Relaxed structures: Pm-3m Na3OCl(100) on Fd-3m Ge(100)

4 cells of Na3OCl(100) on 5 of Ge(100), with [001] along [01-3]; the film is strained by +0.9% and +0.9% in the plane and −0.2% along its normal. The learned potential PET-MAD placed the film on the substrate, for up to three pairs of terminations. DFT then relaxed up to 6 Å on each side of the interface, with the rest of the substrate held and the rest of the film rigid, and the same atoms of each slab alone.

The interface (20 Cl, 80 Ge, 10 H, 60 Na and 20 O atoms), relaxed in r2SCAN+rVV10:
190
Lattice="4.0008 8.0016 0 -8.0016 4.0008 0 0 0 57.6" pbc="T T F"
H -2.807 2.016 6.967
H -1.188 2.007 6.972
H -6.807 6.016 6.967
H -5.189 6.008 6.972
H -2.807 6.016 6.967
H -1.188 6.008 6.972
H 1.194 6.016 6.967
H 2.812 6.008 6.972
H -2.807 10.017 6.967
H -1.188 10.009 6.972
Ge -3.996 2.009 7.912
Ge 0.005 2.009 7.912
Ge -3.996 6.01 7.912
Ge 0.005 6.01 7.912
Ge -3.996 10.011 7.912
Ge 0.003 0.008 9.289
Ge -3.997 4.009 9.289
Ge 0.003 4.009 9.289
Ge -3.997 8.01 9.289
Ge 0.003 8.01 9.289
Ge -5.998 4.005 10.698
Ge -1.997 4.005 10.698
Ge 2.004 4.005 10.698
Ge -1.997 8.006 10.698
Ge 2.004 8.006 10.698
Ge -1.999 2.005 12.119
Ge -6 6.005 12.119
Ge -1.999 6.005 12.119
Ge 2.001 6.005 12.119
Ge -2 10.006 12.119
Ge -4.001 2 13.536
Ge 0 2 13.536
Ge -4.001 6.001 13.536
Ge 0 6.001 13.536
Ge -4.001 10.002 13.536
Ge 0 0 14.95
Ge -4.001 4.001 14.95
Ge 0 4.001 14.95
Ge -4.001 8.002 14.95
Ge 0 8.002 14.95
Ge -6.001 4.001 16.365
Ge -2 4.001 16.365
Ge 2 4.001 16.365
Ge -2 8.002 16.365
Ge 2 8.002 16.365
Ge -2 2 17.779
Ge -6.001 6.001 17.779
Ge -2 6.001 17.779
Ge 2 6.001 17.779
Ge -2 10.002 17.779
Ge -4.001 2 19.194
Ge 0 2 19.194
Ge -4.001 6.001 19.194
Ge 0 6.001 19.194
Ge -4.001 10.002 19.194
Ge 0 0 20.608
Ge -4.001 4.001 20.608
Ge 0 4.001 20.608
Ge -4.001 8.002 20.608
Ge 0 8.002 20.608
Ge -6.001 4.001 22.023
Ge -2 4.001 22.023
Ge 2 4.001 22.023
Ge -2 8.002 22.023
Ge 2 8.002 22.023
Ge -2 2 23.437
Ge -6.001 6.001 23.437
Ge -2 6.001 23.437
Ge 2 6.001 23.437
Ge -2 10.002 23.437
Ge -4.006 2.108 24.825
Ge 0.007 6.111 24.804
Ge -4.018 9.992 24.849
Ge 0.012 1.944 24.852
Ge -4.032 6.01 24.911
Ge 0.024 4.056 26.065
Ge -0.014 8.147 26.207
Ge -4.07 8.04 26.319
Ge -4.005 11.929 26.329
Ge -4.096 4.01 26.379
Ge -1.906 4.072 27.514
Ge -2 8.04 27.622
Ge 1.847 4.079 27.681
Ge 1.95 8.156 27.741
Ge -6.099 3.889 27.911
Ge -1.044 2.216 28.939
Ge -1.568 6.016 28.934
Ge 0.942 6.196 28.924
Ge -6.589 6.07 29.029
Ge -1.508 9.691 29.369
Na -4.447 10.35 30.051
Na -3.299 3.865 30.18
Na -4.145 6.809 30.364
O -1.389 2.533 30.749
Na 1.283 8.746 30.731
O 1.272 6.428 30.756
O -2.693 9.198 30.822
Na 0.114 4.357 30.895
Na -1.186 7.446 31.312
O -4.766 4.884 31.391
Na -6.824 5.571 31.698
Na -5.586 2.946 31.836
Na -1.411 2.742 33.097
Na 1.285 6.569 33.142
Na -3.265 8.873 33.114
Cl 0.128 9.36 33.272
Cl -4.028 11.652 33.291
Na -4.329 5.25 33.36
Cl -1.662 5.723 33.413
Cl -5.933 7.793 33.355
O -0.909 2.741 35.421
Na -2.91 3.741 35.421
O -4.91 4.741 35.421
Na 0.091 4.741 35.421
Na -6.911 5.742 35.421
Na -3.91 6.742 35.421
O 1.091 6.742 35.421
Na -0.909 7.742 35.421
O -2.91 8.742 35.421
Na 2.091 8.742 35.421
Na -4.91 9.742 35.421
Na -1.91 10.742 35.421
Na -0.909 2.741 37.633
Na -4.91 4.741 37.633
Cl -1.91 5.742 37.633
Na 1.091 6.742 37.633
Cl -5.91 7.742 37.633
Na -2.91 8.742 37.633
Cl 0.091 9.742 37.633
Cl -3.91 11.743 37.633
O -0.909 2.741 39.846
Na -2.91 3.741 39.846
O -4.91 4.741 39.846
Na 0.091 4.741 39.846
Na -6.911 5.742 39.846
Na -3.91 6.742 39.846
O 1.091 6.742 39.846
Na -0.909 7.742 39.846
O -2.91 8.742 39.846
Na 2.091 8.742 39.846
Na -4.91 9.742 39.846
Na -1.91 10.742 39.846
Na -0.909 2.741 42.058
Na -4.91 4.741 42.058
Cl -1.91 5.742 42.058
Na 1.091 6.742 42.058
Cl -5.91 7.742 42.058
Na -2.91 8.742 42.058
Cl 0.091 9.742 42.058
Cl -3.91 11.743 42.058
O -0.909 2.741 44.27
Na -2.91 3.741 44.27
O -4.91 4.741 44.27
Na 0.091 4.741 44.27
Na -6.911 5.742 44.27
Na -3.91 6.742 44.27
O 1.091 6.742 44.27
Na -0.909 7.742 44.27
O -2.91 8.742 44.27
Na 2.091 8.742 44.27
Na -4.91 9.742 44.27
Na -1.91 10.742 44.27
Na -0.915 2.733 46.476
Na -4.915 4.734 46.476
Cl -1.91 5.746 46.468
Na 1.086 6.734 46.476
Cl -5.911 7.746 46.468
Na -2.915 8.735 46.476
Cl 0.09 9.746 46.468
Cl -3.91 11.747 46.468
O -0.908 2.741 48.688
Na -2.907 3.747 48.669
O -4.909 4.742 48.688
Na 0.086 4.745 48.666
Na -6.907 5.748 48.669
Na -3.915 6.745 48.666
O 1.092 6.742 48.688
Na -0.906 7.748 48.669
O -2.909 8.743 48.688
Na 2.086 8.746 48.666
Na -4.907 9.748 48.669
Na -1.915 10.746 48.666
Cl -1.914 5.736 50.741
Cl -5.915 7.736 50.741
Cl 0.087 9.736 50.741
Cl -3.914 11.737 50.741
Na -0.908 2.742 50.857
Na -4.909 4.742 50.857
Na 1.092 6.743 50.857
Na -2.909 8.743 50.857

The strained slab of Pm-3m Na3OCl(100) alone (20 Cl, 60 Na and 20 O atoms), relaxed in r2SCAN+rVV10:
100
Lattice="4.0008 8.0016 0 -8.0016 4.0008 0 0 0 33.6" pbc="T T F"
Na -0.146 4.856 6.84
Na 0.672 1.802 6.898
O -1.266 2.918 6.904
Na -3.216 4.02 6.873
O -5.274 4.913 6.906
Na 2.787 6.02 6.88
O 0.726 6.913 6.902
Na -4.377 6.967 6.864
Na -1.328 7.802 6.88
O -3.268 8.916 6.904
Na 1.623 8.97 6.872
Na -2.163 10.862 6.867
Na -1.285 2.915 9.114
Cl 1.762 3.948 9.07
Na -5.24 4.902 9.115
Cl -2.316 5.919 9.077
Na 0.752 6.904 9.113
Cl 3.703 7.907 9.067
Na -3.291 8.894 9.112
Cl -0.228 9.946 9.076
Na 0.734 1.921 11.324
O -1.266 2.921 11.324
Na -3.267 3.921 11.324
O -5.267 4.922 11.324
Na -0.266 4.922 11.324
Na 2.734 5.922 11.324
Na -4.267 6.922 11.324
O 0.734 6.922 11.324
Na -1.266 7.922 11.324
O -3.267 8.922 11.324
Na 1.734 8.922 11.324
Na -2.267 10.923 11.324
Na -1.266 2.921 13.536
Cl 1.734 3.921 13.536
Na -5.267 4.922 13.536
Cl -2.267 5.922 13.536
Na 0.734 6.922 13.536
Cl 3.735 7.922 13.536
Na -3.267 8.922 13.536
Cl -0.266 9.923 13.536
Na 0.734 1.921 15.749
O -1.266 2.921 15.749
Na -3.267 3.921 15.749
O -5.267 4.922 15.749
Na -0.266 4.922 15.749
Na 2.734 5.922 15.749
Na -4.267 6.922 15.749
O 0.734 6.922 15.749
Na -1.266 7.922 15.749
O -3.267 8.922 15.749
Na 1.734 8.922 15.749
Na -2.267 10.923 15.749
Na -1.266 2.921 17.961
Cl 1.734 3.921 17.961
Na -5.267 4.922 17.961
Cl -2.267 5.922 17.961
Na 0.734 6.922 17.961
Cl 3.735 7.922 17.961
Na -3.267 8.922 17.961
Cl -0.266 9.923 17.961
Na 0.734 1.921 20.173
O -1.266 2.921 20.173
Na -3.267 3.921 20.173
O -5.267 4.922 20.173
Na -0.266 4.922 20.173
Na 2.734 5.922 20.173
Na -4.267 6.922 20.173
O 0.734 6.922 20.173
Na -1.266 7.922 20.173
O -3.267 8.922 20.173
Na 1.734 8.922 20.173
Na -2.267 10.923 20.173
Na -1.272 2.914 22.379
Cl 1.734 3.926 22.371
Na -5.272 4.914 22.379
Cl -2.267 5.926 22.371
Na 0.729 6.915 22.379
Cl 3.734 7.926 22.371
Na -3.272 8.915 22.379
Cl -0.267 9.927 22.371
Na 0.737 1.927 24.572
O -1.265 2.922 24.591
Na -3.264 3.928 24.572
O -5.266 4.922 24.591
Na -0.271 4.925 24.568
Na 2.738 5.928 24.572
Na -4.272 6.926 24.568
O 0.735 6.923 24.591
Na -1.263 7.928 24.572
O -3.265 8.923 24.591
Na 1.729 8.926 24.568
Na -2.272 10.926 24.568
Cl 1.73 3.915 26.644
Cl -2.271 5.916 26.644
Cl 3.73 7.916 26.644
Cl -0.271 9.917 26.644
Na -1.265 2.922 26.76
Na -5.266 4.923 26.76
Na 0.735 6.923 26.76
Na -3.266 8.923 26.76

The interface (20 Cl, 80 Ge, 10 H, 60 Na and 20 O atoms), relaxed in r2SCAN+rVV10:
190
Lattice="4.0008 8.0016 0 -8.0016 4.0008 0 0 0 57.6" pbc="T T F"
H -2.807 2.016 6.519
H -1.188 2.007 6.524
H -6.807 6.016 6.519
H -5.189 6.008 6.524
H -2.807 6.016 6.519
H -1.188 6.008 6.524
H 1.194 6.016 6.519
H 2.812 6.008 6.524
H -2.807 10.017 6.519
H -1.188 10.009 6.524
Ge -3.996 2.009 7.463
Ge 0.005 2.009 7.463
Ge -3.996 6.01 7.463
Ge 0.005 6.01 7.463
Ge -3.996 10.011 7.463
Ge 0.003 0.008 8.841
Ge -3.997 4.009 8.841
Ge 0.003 4.009 8.841
Ge -3.997 8.01 8.841
Ge 0.003 8.01 8.841
Ge -5.998 4.005 10.25
Ge -1.997 4.005 10.25
Ge 2.004 4.005 10.25
Ge -1.997 8.006 10.25
Ge 2.004 8.006 10.25
Ge -1.999 2.005 11.671
Ge -6 6.005 11.671
Ge -1.999 6.005 11.671
Ge 2.001 6.005 11.671
Ge -2 10.006 11.671
Ge -4.001 2 13.087
Ge 0 2 13.087
Ge -4.001 6.001 13.087
Ge 0 6.001 13.087
Ge -4.001 10.002 13.087
Ge 0 0 14.502
Ge -4.001 4.001 14.502
Ge 0 4.001 14.502
Ge -4.001 8.002 14.502
Ge 0 8.002 14.502
Ge -6.001 4.001 15.916
Ge -2 4.001 15.916
Ge 2 4.001 15.916
Ge -2 8.002 15.916
Ge 2 8.002 15.916
Ge -2 2 17.331
Ge -6.001 6.001 17.331
Ge -2 6.001 17.331
Ge 2 6.001 17.331
Ge -2 10.002 17.331
Ge -4.001 2 18.745
Ge 0 2 18.745
Ge -4.001 6.001 18.745
Ge 0 6.001 18.745
Ge -4.001 10.002 18.745
Ge 0 0 20.16
Ge -4.001 4.001 20.16
Ge 0 4.001 20.16
Ge -4.001 8.002 20.16
Ge 0 8.002 20.16
Ge -6.001 4.001 21.574
Ge -2 4.001 21.574
Ge 2 4.001 21.574
Ge -2 8.002 21.574
Ge 2 8.002 21.574
Ge -2 2 22.989
Ge -6.001 6.001 22.989
Ge -2 6.001 22.989
Ge 2 6.001 22.989
Ge -2 10.002 22.989
Ge 0.01 1.923 24.394
Ge -3.994 2.067 24.387
Ge -0.007 5.91 24.379
Ge -4.012 6.068 24.396
Ge -3.994 10.01 24.454
Ge -0.001 7.981 25.657
Ge -0.036 3.887 25.812
Ge -3.977 4.096 25.819
Ge -4.017 8.03 25.907
Ge -3.988 11.987 25.929
Ge -1.917 7.893 27.222
Ge 1.912 8.139 27.229
Ge 1.945 3.895 27.32
Ge -2.001 4.012 27.269
Ge -5.964 4.141 27.369
Ge -0.988 9.997 28.042
Ge 1.024 6.03 28.079
Ge -2.598 2.068 28.726
Ge -1.435 5.971 28.72
Ge -5.277 6.073 28.865
Cl -6.944 6.045 30.677
Na -5.526 2.872 31.241
Na 0.009 4.965 31.233
Na -3.18 6.879 31.211
Na 2.368 8.789 31.223
Cl -4.577 10.077 31.317
Cl -0.603 8.084 31.569
Cl -2.675 4.057 31.677
Na -5.567 8.086 33.158
O -1.59 0.961 33.438
O -5.627 3.021 33.438
O 0.386 4.949 33.412
O -3.632 7.011 33.406
Na 1.338 6.982 33.417
Na -3.599 1.995 33.452
Na -0.702 2.996 33.512
Na -7.659 3.886 33.47
Na -4.567 4.984 33.5
Na -2.595 8.994 33.452
Na -1.621 5.988 33.658
Na 0.525 4.903 35.642
Na -3.75 7.062 35.642
Na -1.618 0.946 35.658
Na -5.602 2.994 35.658
Cl -2.619 3.969 35.692
Cl -6.607 5.981 35.702
Cl -0.605 7.991 35.666
Cl -4.618 9.975 35.678
O -1.611 0.976 37.869
Na -3.611 1.976 37.869
O -5.612 2.977 37.869
Na -0.61 2.976 37.869
Na -7.612 3.977 37.869
Na -4.611 4.977 37.869
O 0.39 4.977 37.869
Na -1.611 5.977 37.869
O -3.611 6.977 37.869
Na 1.39 6.977 37.869
Na -5.612 7.978 37.869
Na -2.611 8.978 37.869
Na -1.611 0.976 40.082
Na -5.612 2.977 40.082
Cl -2.611 3.977 40.082
Na 0.39 4.977 40.082
Cl -6.612 5.977 40.082
Na -3.611 6.977 40.082
Cl -0.61 7.978 40.082
Cl -4.611 9.978 40.082
O -1.611 0.976 42.294
Na -3.611 1.976 42.294
O -5.612 2.977 42.294
Na -0.61 2.976 42.294
Na -7.612 3.977 42.294
Na -4.611 4.977 42.294
O 0.39 4.977 42.294
Na -1.611 5.977 42.294
O -3.611 6.977 42.294
Na 1.39 6.977 42.294
Na -5.612 7.978 42.294
Na -2.611 8.978 42.294
Na -1.611 0.976 44.506
Na -5.612 2.977 44.506
Cl -2.611 3.977 44.506
Na 0.39 4.977 44.506
Cl -6.612 5.977 44.506
Na -3.611 6.977 44.506
Cl -0.61 7.978 44.506
Cl -4.611 9.978 44.506
O -1.611 0.976 46.719
Na -3.611 1.976 46.719
O -5.612 2.977 46.719
Na -0.61 2.976 46.719
Na -7.612 3.977 46.719
Na -4.611 4.977 46.719
O 0.39 4.977 46.719
Na -1.611 5.977 46.719
O -3.611 6.977 46.719
Na 1.39 6.977 46.719
Na -5.612 7.978 46.719
Na -2.611 8.978 46.719
Na -1.618 0.969 48.928
Na -5.619 2.97 48.928
Na 0.382 4.97 48.928
Na -3.619 6.971 48.928
Cl -2.618 3.981 48.972
Cl -6.618 5.981 48.972
Cl -0.617 7.981 48.972
Cl -4.618 9.982 48.972
O -1.613 0.973 51.13
O -5.614 2.974 51.13
O 0.387 4.974 51.13
O -3.614 6.975 51.13
Na -3.611 1.975 51.157
Na -0.609 2.971 51.162
Na -7.612 3.975 51.157
Na -4.61 4.971 51.162
Na -1.611 5.976 51.157
Na 1.391 6.972 51.162
Na -5.612 7.976 51.157
Na -2.609 8.972 51.162

The strained slab of Pm-3m Na3OCl(100) alone (20 Cl, 60 Na and 20 O atoms), relaxed in r2SCAN+rVV10:
100
Lattice="4.0008 8.0016 0 -8.0016 4.0008 0 0 0 33.6" pbc="T T F"
Na -5.495 3.236 6.873
Na 0.534 5.197 6.875
Na -3.767 6.718 6.874
Na 2.254 8.736 6.87
Cl -2.715 4.008 6.981
Cl -6.522 5.927 6.973
Cl -0.5 7.896 6.996
Cl -4.7 10.021 6.979
Na -0.617 2.97 8.894
Na -2.615 8.97 8.868
O -1.609 0.967 9.026
Na -3.615 1.954 9.048
O -5.612 2.963 9.025
Na -7.608 3.972 9.043
O 0.393 4.958 9.03
Na -1.611 5.958 9.025
O -3.612 6.964 9.029
Na -5.613 7.948 9.069
Na -4.601 4.959 9.234
Na 1.393 6.963 9.195
Na -1.564 1.035 11.235
Na -5.669 2.863 11.235
Cl -2.593 3.976 11.249
Na 0.344 4.878 11.236
Cl -6.628 5.971 11.241
Na -3.541 7.056 11.238
Cl -0.629 7.982 11.254
Cl -4.595 9.964 11.255
O -1.606 0.967 13.438
Na -3.606 1.967 13.438
O -5.606 2.968 13.438
Na -0.605 2.968 13.438
Na -7.607 3.968 13.438
Na -4.606 4.968 13.438
O 0.395 4.968 13.438
Na -1.606 5.968 13.438
O -3.606 6.968 13.438
Na 1.395 6.968 13.438
Na -5.606 7.969 13.438
Na -2.606 8.969 13.438
Na -1.606 0.967 15.65
Na -5.606 2.968 15.65
Cl -2.606 3.968 15.65
Na 0.395 4.968 15.65
Cl -6.607 5.968 15.65
Na -3.606 6.968 15.65
Cl -0.605 7.969 15.65
Cl -4.606 9.969 15.65
O -1.606 0.967 17.863
Na -3.606 1.967 17.863
O -5.606 2.968 17.863
Na -0.605 2.968 17.863
Na -7.607 3.968 17.863
Na -4.606 4.968 17.863
O 0.395 4.968 17.863
Na -1.606 5.968 17.863
O -3.606 6.968 17.863
Na 1.395 6.968 17.863
Na -5.606 7.969 17.863
Na -2.606 8.969 17.863
Na -1.606 0.967 20.075
Na -5.606 2.968 20.075
Cl -2.606 3.968 20.075
Na 0.395 4.968 20.075
Cl -6.607 5.968 20.075
Na -3.606 6.968 20.075
Cl -0.605 7.969 20.075
Cl -4.606 9.969 20.075
O -1.606 0.967 22.287
Na -3.606 1.967 22.287
O -5.606 2.968 22.287
Na -0.605 2.968 22.287
Na -7.607 3.968 22.287
Na -4.606 4.968 22.287
O 0.395 4.968 22.287
Na -1.606 5.968 22.287
O -3.606 6.968 22.287
Na 1.395 6.968 22.287
Na -5.606 7.969 22.287
Na -2.606 8.969 22.287
Na -1.613 0.961 24.497
Na -5.614 2.961 24.497
Cl -2.612 3.972 24.541
Na 0.387 4.961 24.497
Cl -6.613 5.972 24.541
Na -3.614 6.962 24.497
Cl -0.612 7.973 24.541
Cl -4.613 9.973 24.541
O -1.608 0.964 26.699
Na -3.606 1.966 26.725
O -5.609 2.965 26.699
Na -0.604 2.962 26.73
Na -7.607 3.966 26.725
Na -4.605 4.963 26.73
O 0.392 4.965 26.699
Na -1.606 5.967 26.725
O -3.609 6.966 26.699
Na 1.397 6.963 26.73
Na -5.606 7.967 26.725
Na -2.604 8.963 26.73
